Relaxed structures from a DFT study of B on Ge's site at the 30° Shockley partial in Ge (Fd-3m)

They can include metastable forms and reference structures, such as a clean host or a free molecule. Learned potentials proposed many of the starting structures, and made any amorphous part.

The defect in the dipole's cell (BGe575), relaxed in r2SCAN:
576
Lattice="21.4749 -19.7064 0.976 20.3655 19.7064 -0.8394 0 0 16.0607" pbc="T T T"
Ge 12.513 9.424 -0.337
Ge 28.776 10.247 -0.284
Ge 17.224 6.146 -0.162
Ge 26.501 6.958 -0.194
Ge 19.524 9.421 -0.151
Ge 26.475 9.409 -0.2
Ge 14.852 10.238 -0.215
Ge 14.878 12.709 -0.191
Ge 21.949 2.86 -0.053
Ge 17.28 3.686 -0.093
Ge 24.255 3.684 -0.083
Ge 24.193 6.139 -0.138
Ge 19.546 6.96 -0.135
Ge 21.845 10.234 -0.147
Ge 21.85 12.694 -0.116
Ge 17.215 13.526 -0.128
Ge 24.166 13.512 -0.144
Ge 17.271 15.991 -0.051
Ge 24.202 15.971 -0.075
Ge 19.612 16.814 -0.024
Ge 19.748 -0.419 0.086
Ge 15.199 0.402 0.073
Ge 22.048 0.403 0.063
Ge 12.933 -0.433 0.154
Ge 12.97 -2.905 0.286
Ge 26.896 -2.86 0.264
Ge 29.332 -6.943 0.424
Ge 10.75 -6.312 0.458
Ge 31.666 -6.08 0.525
Ge 10.741 -3.904 0.459
Ge 31.675 -3.581 0.461
Ge 8.411 -7.028 0.582
Ge 6.139 -2.897 0.701
Ge 34.044 -2.807 0.872
Ge 6.2 -0.411 0.877
Ge 3.943 0.428 0.977
Ge 41.281 -0.419 1.108
Ge 38.994 0.424 1.167
Ge 4.226 2.887 1.204
Ge 34.27 -0.352 1.322
Ge 6.596 3.687 1.282
Ge 34.577 3.753 1.409
Ge 6.646 6.155 1.369
Ge 34.577 6.19 1.524
Ge 8.995 6.941 1.58
Ge 11.346 10.273 1.64
Ge 32.267 3.015 1.701
Ge 13.711 6.137 1.747
Ge 29.968 7.002 1.66
Ge 29.949 9.44 1.689
Ge 9.598 -0.658 1.795
Ge 11.432 2.809 1.755
Ge 13.754 3.67 1.833
Ge 27.745 3.698 1.84
Ge 27.677 6.152 1.801
Ge 16.04 6.96 1.829
Ge 16.027 9.425 1.808
Ge 25.316 10.224 1.817
Ge 25.313 12.676 1.844
Ge 18.461 2.862 1.938
Ge 25.443 2.868 1.918
Ge 20.775 3.68 1.942
Ge 20.714 6.138 1.882
Ge 23.029 6.953 1.87
Ge 23.003 9.41 1.858
Ge 18.356 10.241 1.854
Ge 18.37 12.705 1.884
Ge 20.698 13.52 1.901
Ge 30.101 -0.387 2.015
Ge 25.561 0.411 2.016
Ge 20.747 15.98 1.977
Ge 23.07 16.808 1.956
Ge 16.287 -0.423 2.134
Ge 23.259 -0.416 2.06
Ge 11.747 0.381 2.134
Ge 18.588 0.405 2.091
Ge 18.713 -16.809 2.167
Ge 21.049 -15.987 2.158
Ge 21.13 -13.528 2.245
Ge 21.071 -3.691 2.208
Ge 16.421 -2.881 2.224
Ge 23.385 -2.872 2.212
Ge 16.519 -12.7 2.295
Ge 23.458 -12.711 2.263
Ge 16.524 -10.248 2.328
Ge 23.478 -10.248 2.295
Ge 18.833 -9.425 2.29
Ge 25.808 -9.433 2.343
Ge 18.813 -6.969 2.278
Ge 25.8 -6.968 2.322
Ge 14.173 -6.175 2.343
Ge 21.126 -6.149 2.267
Ge 14.128 -3.718 2.291
Ge 28.09 -3.677 2.317
Ge 32.247 0.659 2.349
Ge 11.91 -9.494 2.436
Ge 28.129 -6.144 2.403
Ge 9.582 -3.016 2.433
Ge 30.41 -2.814 2.395
Ge 30.492 -10.277 2.51
Ge 11.888 -7.048 2.47
Ge 32.842 -6.945 2.569
Ge 7.255 -6.221 2.61
Ge 7.275 -3.781 2.655
Ge 35.189 -6.154 2.779
Ge 7.575 0.373 2.802
Ge 35.234 -3.683 2.864
Ge 37.604 -2.889 2.946
Ge 2.822 -0.425 2.976
Ge 0.536 0.417 3.037
Ge 37.888 -0.432 3.172
Ge 35.631 0.408 3.266
Ge 7.794 2.822 3.273
Ge 35.688 2.893 3.41
Ge 10.174 6.081 3.624
Ge 33.437 6.999 3.557
Ge 10.168 3.583 3.687
Ge 31.11 3.886 3.682
Ge 31.096 6.292 3.687
Ge 12.509 6.94 3.726
Ge 12.513 9.426 3.679
Ge 28.794 10.231 3.728
Ge 26.511 6.962 3.818
Ge 26.482 9.414 3.812
Ge 14.849 10.247 3.802
Ge 14.868 12.722 3.83
Ge 14.951 2.853 3.885
Ge 28.881 2.893 3.861
Ge 17.275 3.678 3.925
Ge 24.269 3.681 3.926
Ge 17.218 6.14 3.854
Ge 24.204 6.138 3.875
Ge 19.541 6.957 3.882
Ge 19.523 9.419 3.865
Ge 21.845 10.235 3.868
Ge 21.857 12.696 3.898
Ge 17.209 13.523 3.897
Ge 24.177 13.513 3.869
Ge 24.222 15.974 3.935
Ge 28.913 0.422 3.996
Ge 21.962 2.863 3.957
Ge 17.262 15.985 3.983
Ge 19.6 16.81 4.001
Ge 19.798 -0.414 4.088
Ge 26.648 -0.412 4.078
Ge 15.075 0.399 4.122
Ge 22.099 0.407 4.065
Ge 22.194 -16.815 4.163
Ge 17.625 -15.981 4.221
Ge 24.54 -15.988 4.19
Ge 17.596 -3.698 4.232
Ge 24.564 -3.695 4.244
Ge 19.899 -2.871 4.204
Ge 12.766 -0.459 4.232
Ge 17.665 -13.523 4.289
Ge 24.613 -13.526 4.275
Ge 19.98 -12.705 4.264
Ge 26.955 -12.716 4.341
Ge 19.992 -10.245 4.296
Ge 15.369 -9.429 4.346
Ge 22.312 -9.428 4.299
Ge 15.346 -6.978 4.34
Ge 22.294 -6.968 4.285
Ge 17.651 -6.153 4.287
Ge 24.616 -6.154 4.313
Ge 12.972 -2.908 4.308
Ge 26.88 -2.862 4.284
Ge 13.071 -10.276 4.428
Ge 26.984 -10.245 4.365
Ge 29.335 -6.947 4.438
Ge 29.324 -9.431 4.488
Ge 10.706 -6.189 4.477
Ge 31.673 -6.09 4.537
Ge 10.685 -3.723 4.488
Ge 31.688 -3.596 4.472
Ge 8.408 -7.028 4.598
Ge 6.182 -2.926 4.707
Ge 6.394 -0.459 4.823
Ge 34.076 -2.846 4.876
Ge 4.09 0.407 4.941
Ge 32.313 0.644 4.918
Ge 41.219 -0.423 5.172
Ge 38.931 0.417 5.248
Ge 4.235 2.877 5.207
Ge 34.45 -0.413 5.256
Ge 6.603 3.677 5.277
Ge 6.652 6.148 5.373
Ge 34.593 3.77 5.477
Ge 34.592 6.207 5.546
Ge 32.295 2.994 5.595
Ge 8.999 6.939 5.59
Ge 29.958 7.015 5.734
Ge 29.945 9.451 5.735
Ge 11.344 10.274 5.657
Ge 11.401 2.79 5.784
Ge 13.7 6.124 5.767
Ge 27.666 6.156 5.825
Ge 16.033 6.951 5.844
Ge 16.025 9.419 5.819
Ge 25.316 10.219 5.833
Ge 30.272 -0.362 5.926
Ge 25.422 2.868 5.95
Ge 13.736 3.651 5.853
Ge 27.715 3.702 5.868
Ge 20.718 6.139 5.895
Ge 23.032 6.952 5.882
Ge 23.003 9.408 5.871
Ge 18.356 10.236 5.87
Ge 18.374 12.7 5.9
Ge 25.308 12.67 5.865
Ge 20.702 13.518 5.914
Ge 18.471 2.864 5.951
Ge 20.786 3.681 5.956
Ge 20.755 15.979 5.989
Ge 23.081 16.809 5.963
Ge 16.327 -0.422 6.1
Ge 23.231 -0.417 6.109
Ge 18.618 0.408 6.074
Ge 25.523 0.411 6.083
Ge 18.74 -16.815 6.22
Ge 21.065 -15.985 6.195
Ge 21.068 -3.691 6.226
Ge 16.427 -2.879 6.231
Ge 23.379 -2.873 6.231
Ge 21.127 -13.525 6.268
Ge 16.531 -12.687 6.315
Ge 23.454 -12.704 6.282
Ge 16.526 -10.237 6.346
Ge 23.48 -10.241 6.312
Ge 18.837 -9.421 6.309
Ge 18.812 -6.966 6.299
Ge 25.807 -6.959 6.336
Ge 21.125 -6.149 6.286
Ge 14.135 -3.718 6.312
Ge 28.107 -3.66 6.328
Ge 11.573 0.353 6.256
Ge 11.902 -9.473 6.441
Ge 25.811 -9.426 6.361
Ge 11.888 -7.036 6.441
Ge 14.18 -6.173 6.354
Ge 28.14 -6.132 6.414
Ge 30.44 -2.798 6.398
Ge 30.492 -10.28 6.524
Ge 32.836 -6.945 6.591
Ge 7.249 -6.227 6.631
Ge 9.551 -3.011 6.583
Ge 7.253 -3.79 6.703
Ge 35.179 -6.149 6.81
Ge 35.218 -3.676 6.91
Ge 2.89 -0.422 6.936
Ge 7.391 0.409 6.925
Ge 37.58 -2.878 6.974
Ge 0.601 0.419 7.013
Ge 37.734 -0.41 7.244
Ge 9.528 -0.656 7.255
Ge 7.759 2.844 7.303
Ge 35.433 0.457 7.368
Ge 35.648 2.922 7.509
Ge 10.164 6.085 7.643
Ge 33.44 7.002 7.581
Ge 10.15 3.59 7.707
Ge 31.168 3.704 7.687
Ge 31.143 6.164 7.693
Ge 12.504 6.939 7.742
Ge 12.512 9.424 7.693
Ge 28.776 10.25 7.749
Ge 26.501 6.957 7.841
Ge 26.476 9.408 7.832
Ge 14.852 10.237 7.814
Ge 14.878 12.708 7.838
Ge 14.965 2.852 7.896
Ge 28.882 2.895 7.874
Ge 17.282 3.685 7.936
Ge 17.224 6.146 7.868
Ge 24.193 6.139 7.894
Ge 19.547 6.959 7.896
Ge 19.524 9.42 7.881
Ge 21.846 10.233 7.884
Ge 21.851 12.694 7.915
Ge 17.214 13.528 7.908
Ge 24.167 13.512 7.886
Ge 29.085 0.447 7.955
Ge 21.955 2.861 7.981
Ge 24.263 3.684 7.956
Ge 17.269 15.993 7.994
Ge 24.202 15.97 7.956
Ge 19.611 16.814 8.01
Ge 19.751 -0.416 8.118
Ge 26.775 -0.409 8.062
Ge 15.199 0.402 8.104
Ge 22.052 0.404 8.095
Ge 22.208 -16.815 8.192
Ge 24.553 -15.991 8.204
Ge 17.587 -3.695 8.25
Ge 19.891 -2.873 8.222
Ge 12.933 -0.433 8.184
Ge 17.605 -15.982 8.251
Ge 17.655 -13.522 8.318
Ge 24.62 -13.528 8.285
Ge 19.974 -12.706 8.285
Ge 19.993 -10.246 8.313
Ge 22.313 -9.427 8.316
Ge 22.3 -6.966 8.3
Ge 17.641 -6.152 8.305
Ge 24.623 -6.149 8.327
Ge 24.571 -3.688 8.257
Ge 12.97 -2.906 8.318
Ge 26.894 -2.862 8.297
Ge 26.962 -12.724 8.351
Ge 13.054 -10.258 8.448
Ge 26.986 -10.25 8.379
Ge 15.363 -9.435 8.368
Ge 15.335 -6.983 8.36
Ge 29.324 -9.431 8.502
Ge 29.33 -6.945 8.455
Ge 10.753 -6.317 8.495
Ge 10.742 -3.908 8.493
Ge 31.674 -3.584 8.496
Ge 8.411 -7.026 8.614
Ge 31.665 -6.083 8.557
Ge 6.14 -2.898 8.732
Ge 34.042 -2.806 8.919
Ge 6.2 -0.411 8.907
Ge 3.943 0.428 9.007
Ge 41.279 -0.418 9.147
Ge 38.993 0.426 9.213
Ge 4.226 2.887 9.234
Ge 6.596 3.686 9.311
Ge 34.275 -0.352 9.409
Ge 6.645 6.154 9.399
Ge 34.583 3.759 9.606
Ge 34.577 6.196 9.578
Ge 8.995 6.94 9.61
Ge 32.266 3.018 9.747
Ge 29.966 7.007 9.703
Ge 29.948 9.443 9.725
Ge 11.345 10.272 9.671
Ge 9.598 -0.658 9.823
Ge 11.432 2.809 9.783
Ge 13.711 6.137 9.777
Ge 27.676 6.151 9.836
Ge 16.027 9.425 9.837
Ge 25.316 10.224 9.848
Ge 13.754 3.67 9.862
Ge 27.75 3.698 9.908
Ge 20.715 6.138 9.914
Ge 16.04 6.96 9.858
Ge 23.029 6.953 9.902
Ge 23.003 9.409 9.888
Ge 18.356 10.242 9.885
Ge 18.37 12.706 9.918
Ge 25.313 12.675 9.874
Ge 20.698 13.521 9.932
Ge 18.461 2.862 9.969
Ge 25.447 2.868 9.965
Ge 20.776 3.679 9.974
Ge 20.747 15.981 10.01
Ge 23.071 16.807 9.987
Ge 23.262 -0.415 10.092
Ge 30.104 -0.386 10.056
Ge 18.588 0.406 10.122
Ge 25.565 0.411 10.052
Ge 21.048 -15.988 10.217
Ge 21.072 -3.69 10.239
Ge 23.385 -2.871 10.244
Ge 16.287 -0.423 10.165
Ge 11.747 0.381 10.164
Ge 18.711 -16.809 10.258
Ge 21.13 -13.528 10.283
Ge 16.52 -12.697 10.347
Ge 23.458 -12.711 10.295
Ge 23.478 -10.248 10.327
Ge 18.835 -9.424 10.324
Ge 18.814 -6.968 10.31
Ge 21.127 -6.148 10.299
Ge 14.128 -3.718 10.323
Ge 28.089 -3.678 10.349
Ge 16.422 -2.881 10.256
Ge 16.525 -10.246 10.365
Ge 25.808 -9.434 10.374
Ge 25.799 -6.968 10.353
Ge 14.174 -6.174 10.379
Ge 28.128 -6.145 10.434
Ge 30.408 -2.816 10.428
Ge 32.245 0.667 10.399
Ge 30.492 -10.279 10.54
Ge 11.911 -9.493 10.503
Ge 11.888 -7.048 10.517
Ge 9.582 -3.016 10.464
Ge 32.841 -6.947 10.601
Ge 7.256 -6.221 10.642
Ge 7.275 -3.782 10.686
Ge 35.19 -6.162 10.81
Ge 7.576 0.373 10.832
Ge 35.234 -3.696 10.898
Ge 37.589 -2.864 10.981
Ge 2.825 -0.425 11.008
Ge 0.541 0.419 11.072
Ge 37.857 -0.397 11.215
Ge 7.797 2.822 11.301
Ge 35.614 0.498 11.354
Ge 33.463 6.946 11.646
Ge 35.554 3.005 11.739
Ge 10.169 3.584 11.716
Ge 10.174 6.081 11.654
Ge 31.106 6.285 11.716
Ge 12.514 9.426 11.709
Ge 31.171 3.883 11.765
Ge 12.51 6.94 11.756
Ge 26.481 9.415 11.845
Ge 14.851 10.245 11.832
Ge 28.793 10.23 11.765
Ge 14.95 2.853 11.915
Ge 28.927 2.895 11.917
Ge 17.217 6.14 11.884
Ge 24.205 6.138 11.907
Ge 19.541 6.957 11.912
Ge 26.513 6.963 11.853
Ge 19.523 9.418 11.894
Ge 21.844 10.235 11.898
Ge 14.87 12.719 11.86
Ge 21.857 12.696 11.927
Ge 17.207 13.534 11.926
Ge 24.177 13.513 11.899
Ge 28.924 0.425 12.039
Ge 21.958 2.862 11.991
Ge 17.273 3.678 11.955
Ge 24.265 3.681 11.963
Ge 17.255 16.001 12.012
Ge 24.223 15.974 11.965
Ge 19.597 16.814 12.03
Ge 19.797 -0.416 12.119
Ge 26.656 -0.409 12.113
Ge 22.097 0.405 12.096
Ge 22.21 -16.814 12.205
Ge 24.551 -15.987 12.224
Ge 19.897 -2.874 12.236
Ge 15.074 0.399 12.152
Ge 17.547 -15.985 12.294
Ge 17.664 -13.532 12.34
Ge 24.617 -13.525 12.306
Ge 19.977 -12.706 12.298
Ge 19.991 -10.249 12.329
Ge 22.31 -9.428 12.331
Ge 22.294 -6.969 12.316
Ge 17.649 -6.158 12.319
Ge 24.616 -6.153 12.344
Ge 17.594 -3.702 12.264
Ge 24.566 -3.694 12.276
Ge 12.971 -2.907 12.339
Ge 26.882 -2.859 12.316
Ge 12.765 -0.459 12.262
Ge 26.956 -12.716 12.371
Ge 26.985 -10.245 12.396
Ge 15.366 -9.437 12.384
Ge 15.345 -6.985 12.373
Ge 13.083 -10.318 12.482
Ge 29.323 -9.433 12.519
Ge 29.334 -6.949 12.469
Ge 10.704 -6.184 12.515
Ge 10.684 -3.719 12.522
Ge 31.684 -3.604 12.502
Ge 8.408 -7.028 12.631
Ge 31.669 -6.095 12.568
Ge 6.183 -2.927 12.738
Ge 34.068 -2.866 12.901
Ge 6.397 -0.459 12.853
Ge 4.094 0.408 12.972
Ge 32.354 0.713 12.969
Ge 41.218 -0.42 13.203
Ge 4.248 2.877 13.238
Ge 34.44 -0.446 13.281
Ge 38.937 0.434 13.279
Ge 6.611 3.678 13.307
Ge 6.655 6.149 13.403
B 34.576 3.777 13.523
Ge 32.573 3.089 13.602
Ge 34.591 5.903 13.567
Ge 9.001 6.939 13.62
Ge 11.345 10.273 13.687
Ge 11.401 2.791 13.814
Ge 13.7 6.125 13.797
Ge 29.97 7.005 13.768
Ge 29.948 9.442 13.767
Ge 13.736 3.652 13.883
Ge 27.723 3.701 13.9
Ge 20.717 6.139 13.925
Ge 27.673 6.155 13.856
Ge 16.032 6.952 13.875
Ge 23.031 6.953 13.912
Ge 16.025 9.419 13.85
Ge 23.002 9.409 13.901
Ge 18.355 10.237 13.898
Ge 25.314 10.221 13.863
Ge 18.374 12.701 13.926
Ge 25.307 12.672 13.895
Ge 20.702 13.519 13.943
Ge 30.306 -0.325 13.96
Ge 18.466 2.863 13.981
Ge 25.427 2.867 13.981
Ge 20.779 3.681 13.985
Ge 20.755 15.98 14.016
Ge 23.082 16.809 13.992
Ge 16.325 -0.423 14.13
Ge 23.229 -0.421 14.139
Ge 18.616 0.407 14.104
Ge 25.52 0.41 14.113
Ge 21.07 -15.981 14.224
Ge 18.743 -16.797 14.252
Ge 21.133 -13.522 14.298
Ge 16.465 -12.75 14.344
Ge 23.458 -12.701 14.313
Ge 23.483 -10.238 14.342
Ge 18.816 -9.449 14.339
Ge 18.802 -6.987 14.329
Ge 21.116 -6.16 14.316
Ge 14.134 -3.72 14.343
Ge 21.063 -3.699 14.257
Ge 16.426 -2.881 14.262
Ge 23.376 -2.877 14.261
Ge 11.573 0.355 14.287
Ge 16.503 -10.288 14.377
Ge 25.815 -9.421 14.391
Ge 25.812 -6.953 14.367
Ge 14.179 -6.176 14.384
Ge 28.146 -6.122 14.444
Ge 28.118 -3.646 14.358
Ge 30.454 -2.773 14.425
Ge 11.905 -9.481 14.473
Ge 11.889 -7.042 14.472
Ge 30.493 -10.28 14.555
Ge 32.836 -6.946 14.621
Ge 9.549 -3.005 14.613
Ge 7.248 -6.227 14.662
Ge 7.252 -3.789 14.734
Ge 35.181 -6.155 14.839
Ge 35.219 -3.684 14.932
Ge 37.57 -2.859 15.002
Ge 2.894 -0.423 14.965
Ge 0.608 0.421 15.039
Ge 7.39 0.411 14.956
Ge 9.528 -0.652 15.287
Ge 37.712 -0.382 15.264
Ge 35.412 0.517 15.344
Ge 7.761 2.845 15.336
Ge 35.517 3.018 15.255
Ge 33.468 6.941 15.55
Ge 10.151 3.59 15.739
Ge 31.237 3.685 15.654
Ge 10.165 6.085 15.674
Ge 31.16 6.145 15.725
Ge 12.504 6.939 15.773
Ge 14.964 2.853 15.927
Ge 28.928 2.9 15.881
Ge 29.084 0.452 15.978
Ge 26.775 -0.406 16.089
Ge 22.225 -16.813 16.211
Ge 17.534 -15.99 16.245
Ge 24.564 -15.989 16.23
Ge 17.654 -13.535 16.328
Ge 24.624 -13.527 16.314
Ge 19.97 -12.709 16.311
Ge 19.991 -10.25 16.341
Ge 22.311 -9.427 16.345
Ge 22.299 -6.967 16.329
Ge 17.637 -6.158 16.334
Ge 17.586 -3.699 16.279
Ge 24.573 -3.687 16.287
Ge 19.889 -2.875 16.252
Ge 26.965 -12.722 16.381
Ge 26.988 -10.248 16.409
Ge 15.359 -9.445 16.39
Ge 15.333 -6.992 16.388
Ge 24.622 -6.149 16.357
Ge 13.065 -10.305 16.456
Ge 29.325 -9.429 16.532
